Relaxed point defects in Ag2HgGeSeS3 (Cm)

Each is one defect in a periodic cell, named by the atoms that it adds and removes. Nearby atoms may have rearranged, and its site needn't be the most stable one. Unless it was free, the lattice is the bulk crystal's, which may come from another functional.

One S vacancy (Ag12Ge6Hg6S17Se6, charge +2), relaxed in r2SCAN:
47
Lattice="-8.0714 3.9876 5.8856 8.1866 -3.9876 5.8983 8.129 7.9752 0.0064" pbc="T T T"
S 6.231 6.243 1.492
Hg 6.016 4.112 2.875
Ge 6.063 8.003 2.873
Hg 1.806 -0.58 3.26
Ge 1.986 4.611 3.268
S 4.167 0.002 4.143
S 0.104 4.016 4.122
S 4.21 7.924 4.114
S 8.293 3.938 4.162
Se 7.816 0.091 4.416
Se -4.415 3.836 4.416
Se 3.831 3.881 4.423
Se 11.918 3.999 4.4
Se -0.248 7.934 4.355
Se 7.818 8.106 4.509
Ag 7.597 -2.317 5.354
Ag -3.426 5.983 5.438
Ag 8.372 5.8 5.819
Ag 4.479 -1.782 5.906
Ag 12.457 1.855 5.9
Ag 4.242 6.134 5.903
Ag 0.233 10.085 5.902
Ag 4.236 1.658 5.975
Ag 8.368 2.24 6.002
Ag 0.231 2.364 5.971
Ag 0.029 5.781 5.976
Ag 4.304 9.586 5.952
S 10.375 6.282 7.244
S 6.226 2.246 7.349
S 6.273 5.773 7.31
S 2.127 6.117 7.348
S 2.179 1.833 7.42
S 10.374 1.885 7.416
S -1.887 2.24 7.369
S -2.04 5.834 7.429
S 2.191 9.649 7.369
S 6.378 -2.129 7.476
Ge 2.017 0.011 8.7
Hg 5.81 0.131 8.698
Ge -2.07 4.006 8.73
Ge 6.103 4.041 8.719
Ge 2.035 7.862 8.738
Hg 5.921 7.95 8.678
Hg 1.937 3.991 8.841
Hg 10.062 4.307 8.777
S 8.299 7.742 9.916
S 4.302 4.034 10.046

One S vacancy (Ag12Ge6Hg6S17Se6, charge -2), loosely relaxed in r2SCAN:
47
Lattice="-8.0714 3.9876 5.8856 8.1866 -3.9876 5.8983 8.129 7.9752 0.0064" pbc="T T T"
Hg 1.998 0.991 1.433
S 6.152 6.207 1.532
Ge 1.955 3.75 2.801
Ge 6.005 -0.008 2.921
Ge 10.105 3.98 2.934
Ge 6.131 7.991 2.933
Hg -1.979 4.017 3.052
Hg 5.922 4.11 3.1
S 4.129 -0.03 4.036
S 8.283 3.918 4.248
S 4.244 8.006 4.151
Se 8.098 7.996 4.169
Se -4.312 3.764 4.318
S 0.205 4.143 4.326
Se 7.884 -0.026 4.433
Se -0.226 8.038 4.394
Se 11.941 3.928 4.487
Se 3.751 4.082 4.52
Ag 7.938 -2.39 5.672
Ag -3.698 5.862 5.725
Ag 4.211 1.76 5.757
Ag 0.181 2.09 5.762
Ag 8.204 5.931 5.8
Ag 4.285 -1.718 5.86
Ag 12.313 1.738 6.011
Ag 8.258 2.133 6.03
Ag 4.196 6.287 5.973
Ag 0.081 5.948 6.067
Ag 4.179 9.559 6.132
Ag 0.276 10.172 6.076
S 10.262 6.192 7.282
S 6.208 -2.168 7.433
S 2.163 1.781 7.365
S -1.841 2.224 7.394
S 6.129 2.191 7.433
S 6.205 5.757 7.419
S 10.258 1.778 7.455
S -2.005 5.834 7.51
S 2.138 6.156 7.462
S 2.177 9.792 7.612
Ge 2.06 -0.036 8.673
Hg 10.11 3.985 8.682
Hg 1.999 3.936 8.81
Ge 6.111 3.979 8.792
Hg 5.946 8.016 8.773
S 8.35 7.761 9.936
S 4.308 3.916 10.147

One S vacancy (Ag12Ge6Hg6S17Se6, charge -1, atomic moments summing to 0.7 μB), relaxed in r2SCAN:
47
Lattice="-8.0714 3.9876 5.8856 8.1866 -3.9876 5.8983 8.129 7.9752 0.0064" pbc="T T T"
S 6.17 6.199 1.504
Hg 1.892 1.357 1.652
Ge 5.998 -0.026 2.923
Ge 1.966 3.906 2.93
Ge 6.137 7.969 2.924
Hg -2.067 4.006 3.009
Hg 5.973 4.085 3.02
S 4.105 -0.03 4.012
S 4.251 7.963 4.147
Se 8.12 7.992 4.139
S 8.289 3.916 4.24
S 0.171 4.105 4.316
Se 7.886 -0.035 4.428
Se -4.346 3.76 4.371
Se -0.236 8.057 4.417
Se 11.926 3.917 4.467
Se 3.802 4.018 4.508
Ag 7.898 -2.409 5.656
Ag -3.749 5.861 5.747
Ag 4.277 -1.727 5.828
Ag 4.248 1.69 5.799
Ag 0.199 2.046 5.78
Ag 8.243 5.932 5.788
Ag 12.337 1.738 5.986
Ag 8.294 2.12 6.012
Ag 0.059 5.966 6.036
Ag 4.203 6.258 5.977
Ag 4.201 9.524 6.109
Ag 0.332 10.273 6.079
S 10.279 6.174 7.294
S 6.185 -2.182 7.427
S 2.182 1.761 7.37
S -1.833 2.215 7.383
S 6.168 2.18 7.431
S 6.22 5.734 7.396
S 2.125 6.148 7.45
S 10.282 1.754 7.47
S -2.013 5.804 7.483
S 2.208 9.793 7.594
Ge 2.056 -0.049 8.685
Hg 5.908 7.998 8.723
Hg 1.998 3.928 8.802
Ge 6.11 3.971 8.792
Hg 10.1 4.018 8.759
Ge 2.026 7.969 8.792
S 8.33 7.759 9.926
S 4.304 3.903 10.137

One Se vacancy (Ag12Ge6Hg6S18Se5, charge +2), loosely relaxed in r2SCAN:
47
Lattice="-8.0714 3.9876 5.8856 8.1866 -3.9876 5.8983 8.129 7.9752 0.0064" pbc="T T T"
S 2.018 2.229 1.413
S 6.107 6.155 1.462
Hg 2.559 0.002 2.422
Ge 5.54 7.98 2.46
Hg 5.909 3.865 2.95
Ge 1.948 3.967 2.872
S 0.101 3.754 4.112
S 8.245 4.227 4.117
S 4.359 0.054 4.202
S 4.228 7.948 4.177
Se 7.962 0.06 4.408
Se -4.348 3.988 4.446
Se 3.756 3.977 4.413
Se 11.925 3.964 4.39
Se -0.301 7.935 4.46
Ag 8.209 -2.172 5.822
Ag 4.21 -1.813 5.815
Ag 8.325 2.359 5.774
Ag 0.156 5.611 5.765
Ag 0.083 10.177 5.839
Ag 12.245 1.729 5.892
Ag 4.362 1.851 5.939
Ag 4.152 6.128 5.948
Ag 4.226 9.795 5.908
Ag -3.862 6.158 5.971
Ag 0.292 2.536 6.226
Ag 8.386 5.404 6.262
S 2.087 9.743 7.308
S 6.206 -2.156 7.387
S 2.277 1.759 7.397
S 10.222 1.764 7.401
S -1.898 2.203 7.378
S 6.329 2.224 7.395
S -1.838 5.763 7.369
S 6.19 5.764 7.379
S 2.068 6.241 7.361
S 10.384 6.169 7.44
Hg 2.039 4.015 8.745
Ge 2.051 -0.003 8.766
Hg 5.949 0.149 8.839
Ge -1.908 3.993 8.755
Ge 6.104 3.991 8.77
Hg 9.966 3.962 8.785
Ge 2.024 7.997 8.763
Hg 6.028 7.968 8.763
S 0.207 0.001 10.007
S 4.295 3.926 10.062

One Se vacancy (Ag12Ge6Hg6S18Se5, charge -2), loosely relaxed in r2SCAN:
47
Lattice="-8.0714 3.9876 5.8856 8.1866 -3.9876 5.8983 8.129 7.9752 0.0064" pbc="T T T"
S 6.03 6.226 1.352
S 2.099 2.062 1.589
Hg 5.857 4.097 2.697
Ge 1.959 3.896 2.776
Ge 6.321 7.999 2.929
Hg 2.059 7.863 3.095
S 4.189 0.051 3.811
S 0.119 3.864 4.083
S 8.26 4.08 4.084
S 4.305 8.003 4.162
Se 11.926 3.994 4.32
Se 7.924 -0.087 4.352
Hg 1.073 -0.042 4.381
Se -4.26 4.022 4.404
Se 3.777 3.957 4.352
Se -0.266 8.055 4.355
Ag 4.145 -1.585 5.644
Ag 4.323 1.609 5.733
Ag 8.264 2.194 5.743
Ag 0.206 5.77 5.707
Ag 12.202 1.779 5.82
Ag 4.269 6.171 5.837
Ag 8.319 -2.292 6.044
Ag 0.374 2.292 5.976
Ag 8.486 5.628 6.004
Ag -3.94 6.22 6.005
Ag 4.138 9.747 5.958
Ag 0.194 10.254 6.025
S 6.057 -2.247 7.175
S -1.83 2.213 7.265
S 6.232 2.177 7.333
S -1.79 5.803 7.315
S 6.264 5.777 7.323
S 2.142 6.227 7.31
S 2.331 1.791 7.43
S 10.183 1.765 7.379
S 10.413 6.16 7.487
S 2.151 9.914 7.498
Hg 5.953 -0.17 8.589
Ge -1.96 4.006 8.668
Ge 6.134 3.97 8.682
Hg 2.004 4.081 8.75
Hg 6.056 8.033 8.749
Ge 2.024 8.061 8.651
Ge 2.098 0 8.772
S 0.252 0.004 10.032
S 4.322 3.936 9.992

One Se vacancy (Ag12Ge6Hg6S18Se5, charge +1, atomic moments summing to 0.7 μB), loosely relaxed in r2SCAN:
47
Lattice="-8.0714 3.9876 5.8856 8.1866 -3.9876 5.8983 8.129 7.9752 0.0064" pbc="T T T"
S 2.014 2.239 1.4
S 6.005 6.212 1.415
Hg 2.541 0.012 2.395
Hg 5.874 4.061 2.778
Ge 1.952 3.96 2.893
Ge 6.153 7.964 2.9
Hg 1.985 7.936 3.001
S 0.087 3.807 4.101
S 8.24 4.169 4.105
S 4.345 0.034 4.188
S 4.274 7.954 4.192
Se 7.956 0.035 4.398
Se -4.331 4.021 4.422
Se 3.782 3.951 4.397
Se 11.932 3.973 4.362
Se -0.249 7.962 4.407
Ag 4.13 -1.825 5.828
Ag 8.289 2.325 5.798
Ag 0.14 5.666 5.767
Ag 8.132 -2.187 5.9
Ag 4.31 1.82 5.941
Ag 12.174 1.759 5.883
Ag 4.167 6.168 5.908
Ag 4.226 9.772 5.865
Ag 0.008 10.164 5.92
Ag -3.849 6.187 5.957
Ag 0.249 2.566 6.191
Ag 8.371 5.384 6.227
S 6.095 -2.221 7.335
S 2.082 9.743 7.297
S 2.22 1.762 7.395
S 10.191 1.759 7.418
S -1.925 2.209 7.375
S 6.288 2.189 7.403
S -1.846 5.791 7.387
S 6.179 5.752 7.365
S 2.076 6.232 7.353
S 10.333 6.181 7.456
Hg 5.916 -0.056 8.672
Ge -1.919 4.005 8.743
Hg 2.035 4.019 8.737
Ge 2.037 0.003 8.789
Ge 6.126 3.975 8.754
Ge 2.018 7.993 8.75
Hg 6.06 7.957 8.769
S 4.31 3.949 10.049
S 0.202 -0.002 10.051

One Se vacancy (Ag12Ge6Hg6S18Se5, charge -1, atomic moments summing to 0.7 μB), relaxed in r2SCAN:
47
Lattice="-8.0714 3.9876 5.8856 8.1866 -3.9876 5.8983 8.129 7.9752 0.0064" pbc="T T T"
S 6.066 6.185 1.382
S 2.104 2.084 1.592
Ge 1.982 3.913 2.781
Hg 5.878 4.019 2.786
Ge 6.165 7.979 2.806
Hg 2.036 7.919 2.963
S 4.174 0.039 3.88
S 0.138 3.894 4.091
S 8.283 4.068 4.077
Hg 0.575 -0.007 4.153
S 4.336 8.01 4.176
Se 11.939 3.977 4.34
Se 7.921 -0.065 4.363
Se -4.283 3.999 4.408
Se 3.774 3.972 4.382
Se -0.215 8.05 4.36
Ag 4.195 -1.639 5.675
Ag 0.188 5.779 5.741
Ag 4.382 1.63 5.762
Ag 12.234 1.756 5.806
Ag 8.314 2.201 5.757
Ag 4.255 6.179 5.866
Ag 8.344 -2.259 6.007
Ag 0.375 2.312 5.977
Ag 8.479 5.622 5.984
Ag -3.929 6.186 5.997
Ag 4.167 9.76 5.979
Ag 0.216 10.24 6.013
S 6.122 -2.215 7.242
S -1.822 2.21 7.289
S 6.281 2.185 7.342
S -1.813 5.79 7.335
S 6.278 5.781 7.322
S 2.148 6.202 7.328
S 2.32 1.767 7.384
S 10.244 1.787 7.381
S 10.406 6.186 7.417
S 2.163 9.906 7.5
Ge 2.052 8.048 8.645
Hg 5.976 -0.075 8.678
Ge -1.986 3.995 8.699
Hg 2.01 4.039 8.75
Ge 6.169 3.982 8.69
Hg 6.054 8.019 8.743
Ge 2.09 0.001 8.764
S 0.249 0 10.026
S 4.353 3.912 9.997

One Ag vacancy (Ag11Ge6Hg6S18Se6, charge -1), loosely relaxed in r2SCAN:
47
Lattice="-8.0714 3.9876 5.8856 8.1866 -3.9876 5.8983 8.129 7.9752 0.0064" pbc="T T T"
S 1.911 2.28 1.388
S 6.156 6.206 1.476
Hg 1.864 0.137 2.791
Ge 1.992 3.968 2.84
Ge 6.042 8.01 2.836
Hg 5.986 4.021 2.867
S 4.185 -0.018 4.125
S 4.217 7.978 4.142
S 8.311 3.945 4.174
S 0.18 4.011 4.157
Se -4.295 4.007 4.328
Se 7.807 -0.23 4.447
Se 3.819 3.981 4.392
Se 11.973 4.007 4.371
Se -0.275 7.993 4.393
Se 7.857 7.951 4.391
Ag 8.308 2.001 5.781
Ag 0.161 10.245 5.817
Ag 4.336 -1.792 5.936
Ag 4.269 1.755 5.899
Ag 12.349 1.794 5.879
Ag 0.163 2.185 5.886
Ag 0.165 5.791 5.914
Ag 8.283 5.766 5.908
Ag 4.228 6.18 5.909
Ag 4.173 9.802 5.886
Ag -4.006 6.165 5.961
S 6.374 -2.252 7.306
S -1.949 2.226 7.344
S 2.169 1.784 7.355
S 10.274 1.789 7.384
S 6.257 2.189 7.378
S -1.935 5.773 7.384
S 6.212 5.775 7.404
S 2.149 6.177 7.411
S 10.301 6.199 7.36
S 2.103 9.776 7.386
Hg 6.048 -0.111 8.687
Ge 2.011 0.007 8.735
Ge 6.091 3.969 8.742
Ge 2.053 7.988 8.747
Ge -2.029 3.985 8.758
Hg 1.87 3.97 8.833
Hg 10.071 3.994 8.753
Hg 6.178 8.01 8.851
S 4.267 3.955 10.036
S 0.291 0.186 10.121

One Hg vacancy (Ag12Ge6Hg5S18Se6, charge -2), relaxed in r2SCAN:
47
Lattice="-8.0714 3.9876 5.8856 8.1866 -3.9876 5.8983 8.129 7.9752 0.0064" pbc="T T T"
S 6.092 6.203 1.499
S 2.095 2.157 1.619
Ge 1.977 3.975 2.816
Hg 5.982 3.999 2.898
Ge 6.088 7.984 2.917
S 4.141 -0.008 3.974
Se 8.074 7.982 4.102
S 0.171 4.025 4.164
S 8.308 3.953 4.179
S 4.23 8.029 4.19
Se 7.893 -0.082 4.413
Se -4.317 3.989 4.385
Se 3.792 3.999 4.399
Se 11.929 3.973 4.395
Se -0.266 8.04 4.396
Ag 0.157 2.01 5.75
Ag 4.199 -1.677 5.807
Ag 4.23 1.666 5.798
Ag 8.233 5.973 5.759
Ag 12.316 1.785 5.889
Ag 8.267 2.117 5.889
Ag 0.179 5.838 5.889
Ag 4.253 6.181 5.887
Ag 8.346 -2.253 6.041
Ag -3.981 6.181 5.998
Ag 4.168 9.774 6.034
Ag 0.223 10.207 6.022
S 6.128 -2.224 7.354
S 2.147 1.765 7.35
S 10.258 1.837 7.41
S -1.845 2.224 7.354
S 6.173 2.206 7.372
S -1.881 5.771 7.389
S 6.237 5.786 7.387
S 2.167 6.152 7.395
S 10.235 6.215 7.357
S 2.148 9.814 7.513
Ge 2.039 0.004 8.748
Ge 6.107 3.992 8.743
Ge 2.035 7.994 8.709
Hg 6.058 -0.043 8.781
Ge -2.034 3.985 8.778
Hg 1.969 3.957 8.761
Hg 10.12 4.036 8.798
Hg 6.028 8.034 8.779
S 0.233 -0.003 10.073
S 4.297 3.944 10.055

One Ge vacancy (Ag12Ge5Hg6S18Se6, charge -4), loosely relaxed in r2SCAN:
47
Lattice="-8.0714 3.9876 5.8856 8.1866 -3.9876 5.8983 8.129 7.9752 0.0064" pbc="T T T"
S 2.103 2.175 1.544
S 6.129 6.189 1.486
Hg 5.96 3.767 2.613
Ge 2.02 3.971 2.85
Ge 6.039 7.99 2.812
Hg 2.159 -0.036 3.312
S 4.403 0.014 4.124
S 4.213 7.988 4.118
S 8.303 3.947 4.155
S 0.207 4.005 4.173
Se 7.588 -0.023 4.279
Se -4.318 3.96 4.374
Se 3.852 3.995 4.364
Se 11.974 4.004 4.367
Se -0.259 7.943 4.384
Se 7.846 8.005 4.353
Ag 8.386 -1.92 5.822
Ag 12.343 1.808 5.837
Ag 8.347 1.915 5.778
Ag 8.257 5.794 5.837
Ag 4.198 -1.66 5.878
Ag 4.168 1.657 5.903
Ag -3.83 6.203 5.915
Ag 4.218 6.17 5.884
Ag 0.176 10.156 5.897
Ag 0.097 2.201 5.976
Ag 0.099 5.753 6.025
Ag 4.284 9.726 5.969
S 6.216 -2.2 7.342
S 6.231 2.207 7.347
S 2.153 1.817 7.44
S 10.292 1.795 7.39
S -1.935 2.322 7.351
S -1.953 5.648 7.359
S 6.222 5.776 7.402
S 2.182 6.171 7.415
S 10.238 6.204 7.381
S 2.13 9.767 7.421
Hg 5.997 8.207 8.516
Ge 6.111 3.972 8.721
Ge 2.049 7.967 8.747
Ge 2.021 0.026 8.758
Hg 6.066 0.006 8.798
Hg 10.075 4.007 8.758
Hg 1.779 4.016 9.097
S 4.278 3.966 9.992
S 0.228 0.019 10.07

One Ge vacancy (Ag12Ge5Hg6S18Se6, charge -3, atomic moments summing to 0.8 μB), relaxed in r2SCAN:
47
Lattice="-8.0714 3.9876 5.8856 8.1866 -3.9876 5.8983 8.129 7.9752 0.0064" pbc="T T T"
S 2.112 2.2 1.5
S 6.144 6.189 1.48
Hg 5.965 3.79 2.625
Ge 2.014 3.985 2.845
Ge 6.062 7.976 2.825
Hg 2.191 -0.01 3.225
S 8.294 3.959 4.144
S 4.236 7.986 4.13
S 4.417 -0.005 4.154
S 0.202 4.006 4.168
Se 7.619 -0.043 4.323
Se 3.845 3.988 4.35
Se 7.897 7.998 4.341
Se -4.319 3.964 4.376
Se 11.968 4.01 4.361
Se -0.264 7.965 4.371
Ag 8.37 -2.014 5.836
Ag 12.353 1.83 5.85
Ag 8.326 1.964 5.79
Ag 8.249 5.786 5.845
Ag 4.221 -1.675 5.909
Ag 4.148 1.642 5.914
Ag -3.797 6.174 5.935
Ag 4.2 6.157 5.886
Ag 0.195 10.173 5.897
Ag 0.048 2.194 5.968
Ag 0.059 5.777 6.011
Ag 4.297 9.729 5.981
S 6.202 2.212 7.347
S 6.228 -2.209 7.36
S 2.118 1.822 7.418
S 10.273 1.798 7.368
S -1.935 2.334 7.39
S -1.945 5.637 7.416
S 6.205 5.778 7.391
S 2.147 6.171 7.401
S 10.24 6.204 7.374
S 2.147 9.769 7.408
Hg 6.002 8.191 8.525
Ge 2.025 0.027 8.744
Ge 6.094 3.98 8.719
Ge 2.046 7.969 8.745
Hg 6.064 0.009 8.801
Hg 10.092 4.004 8.763
Hg 1.797 4.031 9.061
S 0.22 0.004 10.045
S 4.272 3.965 10.018

One interstitial S atom (Ag12Ge6Hg6S19Se6, charge -2), loosely relaxed in r2SCAN:
49
Lattice="-8.0714 3.9876 5.8856 8.1866 -3.9876 5.8983 8.129 7.9752 0.0064" pbc="T T T"
S 6.229 5.69 1.689
S 2.694 2.209 1.789
Ge 5.972 7.71 2.63
Hg 1.839 0.025 2.811
Ge 1.449 3.955 2.77
Ge 10.065 4.001 2.943
Hg 5.607 3.762 3.303
S 4.23 7.971 4.038
S 4.265 -0.055 4.142
S 8.229 3.933 4.198
Se 7.767 8.136 4.224
Se 7.883 -0.098 4.284
Se -4.302 3.926 4.337
Se -0.258 8.083 4.331
Se 3.45 4.05 4.614
Se 11.789 4.079 4.566
S 0.077 4.252 4.569
Ag -3.754 6.217 5.643
Ag 8.239 5.954 5.682
Ag 4.418 1.846 5.753
Ag 4.421 6.198 5.815
Ag 8.31 2.072 5.895
Ag 4.179 9.665 5.916
Ag 0.073 10.208 5.902
Ag 9.269 -2.435 5.953
Ag 12.469 1.779 6.002
Ag 0.237 2.238 5.99
Ag 4.272 -1.488 6.169
Ag 0.199 6.113 6.174
S 14.139 4.85 6.686
S 2.268 1.767 7.34
S -1.942 2.163 7.346
S 10.193 6.219 7.345
S 10.3 1.776 7.402
S 6.228 2.387 7.381
S -1.948 5.826 7.422
S 6.308 6.038 7.443
S 2.304 6.296 7.4
S 2.109 9.748 7.402
S 7.875 -0.819 7.472
Ge 2.023 0.015 8.701
Hg 10.078 3.94 8.712
Ge -2.014 3.979 8.685
Hg 1.924 4.048 8.66
Ge 6.116 4.161 8.669
Hg 5.983 -0.133 8.785
Hg 5.84 8.118 8.959
S 4.286 4.138 9.963
S 0.275 0.125 10.08

One interstitial S atom (Ag12Ge6Hg6S19Se6, charge -1, atomic moments summing to 0.8 μB), loosely relaxed in r2SCAN:
49
Lattice="-8.0714 3.9876 5.8856 8.1866 -3.9876 5.8983 8.129 7.9752 0.0064" pbc="T T T"
S 2.365 2.064 1.606
S 6.287 5.91 1.625
Ge 1.666 3.985 2.734
Ge 6.02 7.766 2.847
Hg 1.895 -0.058 2.97
Hg 5.766 3.824 3.088
S 4.274 -0.064 4.123
Se 7.83 -0.05 4.134
S 8.277 3.853 4.197
S 4.229 7.882 4.181
Se -4.223 3.943 4.314
Se 3.58 3.977 4.424
Se -0.313 7.996 4.39
Se 7.835 7.971 4.41
S 0.176 3.98 4.468
Se 11.898 3.998 4.475
Ag -3.892 6.223 5.698
Ag 4.308 1.797 5.759
Ag 8.294 5.754 5.807
Ag 4.361 6.051 5.888
Ag 4.106 9.713 5.873
Ag 0.179 10.167 5.86
Ag 4.17 -1.745 5.963
Ag 12.535 1.815 5.976
Ag 8.36 2.141 5.997
Ag 0.166 5.868 6.03
Ag 8.425 -2.262 6.09
Ag 0.216 2.102 6.054
S 8.032 -0.04 7.135
S 6.119 -2.574 7.275
S -1.998 2.155 7.264
S 6.114 2.483 7.328
S -1.992 5.821 7.304
S 2.228 6.24 7.343
S 2.269 1.741 7.368
S 6.299 5.993 7.433
S 10.224 6.193 7.413
S 2.116 9.729 7.434
S 10.485 1.91 7.464
Ge -2.067 3.979 8.568
Hg 1.974 4.009 8.666
Ge 6.07 4.17 8.714
Ge 2.06 0.008 8.751
Hg 6.132 -0.047 8.799
Hg 10.07 4.017 8.847
Ge 2.034 7.934 8.787
Hg 5.988 8.105 8.872
S 4.247 4.135 10.013
S 0.27 0.086 10.099

One interstitial Se atom (Ag12Ge6Hg6S18Se7, charge -2), loosely relaxed in r2SCAN:
49
Lattice="-8.0714 3.9876 5.8856 8.1866 -3.9876 5.8983 8.129 7.9752 0.0064" pbc="T T T"
S 1.717 0.756 0.858
S 6.136 6.256 1.569
Ge 5.948 0.093 2.855
Ge 1.998 3.71 2.975
Ge 5.988 8.03 2.958
Hg 5.939 4.12 3.085
Hg 1.668 1.006 3.411
S 4.098 8.094 4.137
S 4.185 0.006 4.186
S 8.302 3.848 4.238
Se 7.794 -0.107 4.336
Se -4.336 3.984 4.29
S 0.115 4.184 4.317
Se 11.985 3.863 4.366
Se -0.266 8.265 4.379
Se 3.846 4.204 4.591
Se 7.618 7.933 4.665
Ag 7.536 -2.618 5.447
Ag -3.574 6.158 5.724
Ag 4.525 -1.93 5.756
Ag 4.363 1.919 5.791
Ag 0.099 6.125 5.845
Ag 8.46 1.972 5.939
Ag 0.187 2.285 5.909
Ag 8.472 5.669 5.9
Ag 12.272 1.714 6.045
Ag 4.167 6.455 6.011
Ag 4.003 9.78 5.988
Ag 0.23 10.474 6.078
Se 10.125 -1.078 6.382
S 6.264 5.795 7.223
S 10.472 6.225 7.232
S 2.227 1.846 7.293
S -2.005 2.371 7.264
S 6.303 2.267 7.374
S 2.081 6.17 7.407
S 6.278 -2.129 7.537
S -1.916 5.928 7.473
S 10.3 1.805 7.611
S 2.12 9.805 7.641
Hg 5.838 8.094 8.47
Ge 2.076 0.02 8.584
Ge 6.152 4.095 8.672
Hg 9.999 4.066 8.675
Hg 1.96 3.972 8.81
Ge 2.013 7.951 8.775
Hg 6.11 0.19 8.938
S 8.271 7.704 9.621
S 4.347 4.071 9.961

One interstitial Ag atom (Ag13Ge6Hg6S18Se6, charge +1), loosely relaxed in r2SCAN:
49
Lattice="-8.0714 3.9876 5.8856 8.1866 -3.9876 5.8983 8.129 7.9752 0.0064" pbc="T T T"
S 6.228 5.987 1.434
S 2.174 2.238 1.502
Hg 1.958 -0.035 2.81
Ge 6.027 7.763 2.763
Ag -0.911 2.813 2.87
Hg 6.096 3.874 2.887
Ge 2.212 4.031 2.885
S 4.253 0.006 4.105
S 4.243 7.909 4.095
S 8.363 3.928 4.162
S 0.429 4.219 4.221
Se 7.883 7.929 4.297
Se -0.242 8.029 4.346
Se 7.878 -0.02 4.404
Se -4.492 3.84 4.422
Se 3.993 3.935 4.434
Se 11.934 4 4.445
Ag 0.186 2.21 5.72
Ag 12.467 1.737 5.788
Ag 8.265 5.762 5.836
Ag -3.898 6.127 5.787
Ag 4.059 -1.689 5.884
Ag 4.196 1.709 5.948
Ag 8.539 2.096 5.877
Ag 4.264 6.153 5.862
Ag 4.4 9.561 5.933
Ag 0.264 10.172 5.89
Ag 8.311 -2.145 6.023
Ag 0.147 5.997 6.019
S 6.064 -2.488 7.207
S 6.329 2.425 7.227
S -1.8 2.204 7.348
S -1.947 5.725 7.328
S 2.254 9.728 7.337
S 2.113 1.76 7.38
S 10.469 1.796 7.385
S 6.246 5.943 7.375
S 2.22 6.198 7.374
S 10.188 6.2 7.392
Hg 5.33 0.838 8.707
Ge -1.986 3.971 8.72
Hg 1.917 4.016 8.725
Hg 10.102 3.976 8.745
Ge 6.152 4.164 8.694
Ge 2.099 7.973 8.743
Ge 1.874 -0.011 8.752
Hg 5.988 8.084 8.833
S 4.309 3.949 9.936
S 0.13 0.048 10.11

One interstitial Hg atom (Ag12Ge6Hg7S18Se6, charge +2), loosely relaxed in r2SCAN:
49
Lattice="-8.0714 3.9876 5.8856 8.1866 -3.9876 5.8983 8.129 7.9752 0.0064" pbc="T T T"
S 2.098 2.26 1.537
S 6.188 6.02 1.479
Hg -1.025 2.946 2.816
Ge 5.989 7.752 2.839
Hg 1.918 -0.029 2.877
Hg 6.05 3.885 2.936
Ge 10.098 4.028 2.898
Ge 2.2 4.06 2.878
S 4.188 7.943 4.121
S 4.199 0.105 4.151
S 8.296 4.032 4.212
S 0.388 4.164 4.267
Se 7.838 8.065 4.328
Se 7.81 0.003 4.44
Se -0.26 8.091 4.378
Se -4.582 3.88 4.524
Se 3.928 4.031 4.466
Se 11.871 4.011 4.48
Ag 3.975 -1.666 5.834
Ag 8.487 2.142 5.837
Ag 12.397 1.764 5.876
Ag 8.24 5.893 5.863
Ag -3.96 6.243 5.857
Ag 4.196 6.24 5.948
Ag 8.307 -2.155 5.978
Ag 4.178 1.827 5.965
Ag 0.21 2.258 5.953
Ag 0.076 6.033 6.002
Ag 4.328 9.589 5.953
Ag 0.235 10.213 5.953
S 6.012 -2.489 7.213
S 6.304 2.5 7.298
S 10.37 1.838 7.411
S -1.886 2.261 7.381
S -1.994 5.776 7.355
S 6.214 6.029 7.39
S 2.123 6.242 7.402
S 10.174 6.241 7.421
S 2.215 9.774 7.391
S 2.138 1.82 7.478
Ge 6.135 4.277 8.732
Ge 1.828 0.013 8.792
Hg 5.089 1.13 8.843
Ge -2.052 4.026 8.753
Hg 10.059 4.031 8.756
Hg 1.86 4.101 8.799
Hg 5.901 8.163 8.858
S 4.276 4.035 9.965
S 0.066 0.041 10.119

One interstitial Ge atom (Ag12Ge7Hg6S18Se6, charge +4), loosely relaxed in r2SCAN:
49
Lattice="-8.0714 3.9876 5.8856 8.1866 -3.9876 5.8983 8.129 7.9752 0.0064" pbc="T T T"
S 2.113 2.256 1.548
S 6.152 6.052 1.515
Hg 1.815 -0.01 2.811
Hg -1.422 3.331 2.762
Ge 6.029 7.85 2.829
Ge 5.933 -0.022 2.869
Ge 2.047 4.059 2.86
Hg 5.979 3.921 3.002
S 4.1 -0.19 4.089
S 8.356 3.981 4.111
S 4.202 8.106 4.089
Se -4.172 4.037 4.176
S 0.244 4.285 4.204
Se 11.995 3.859 4.397
Se 3.81 4.085 4.444
Se 7.855 7.926 4.362
Se 7.667 -0.196 4.534
Se -0.251 8.043 4.451
Ag 3.616 1.735 5.48
Ag -0.175 2.267 5.542
Ag 8.433 2.036 5.675
Ag 4.444 6.319 5.783
Ag 4.174 -1.899 5.865
Ag 8.338 5.723 5.852
Ag 8.475 -2.425 5.957
Ag 0.207 10.174 6.041
Ag 12.282 1.832 6.053
Ag 0.167 5.976 6.094
Ag -3.853 6.618 6.147
Ag 4.454 9.52 6.067
S 6.205 -2.433 7.193
S 6.318 5.886 7.346
S 10.291 6.086 7.344
S 2.312 6.271 7.317
S 2.277 9.783 7.329
S 10.181 1.837 7.389
S -1.738 2.186 7.43
S -1.918 5.764 7.438
S 5.94 2.284 7.477
S 2.209 1.783 7.584
Ge 1.985 -0.22 8.748
Ge 4.119 2.015 8.75
Ge 6.25 4.19 8.735
Ge 2.126 8.053 8.728
Hg 10.037 3.959 8.813
Hg 1.291 4.707 8.85
Hg 6.058 8.032 8.826
S 4.234 3.975 9.891
S 8.372 7.852 10.078
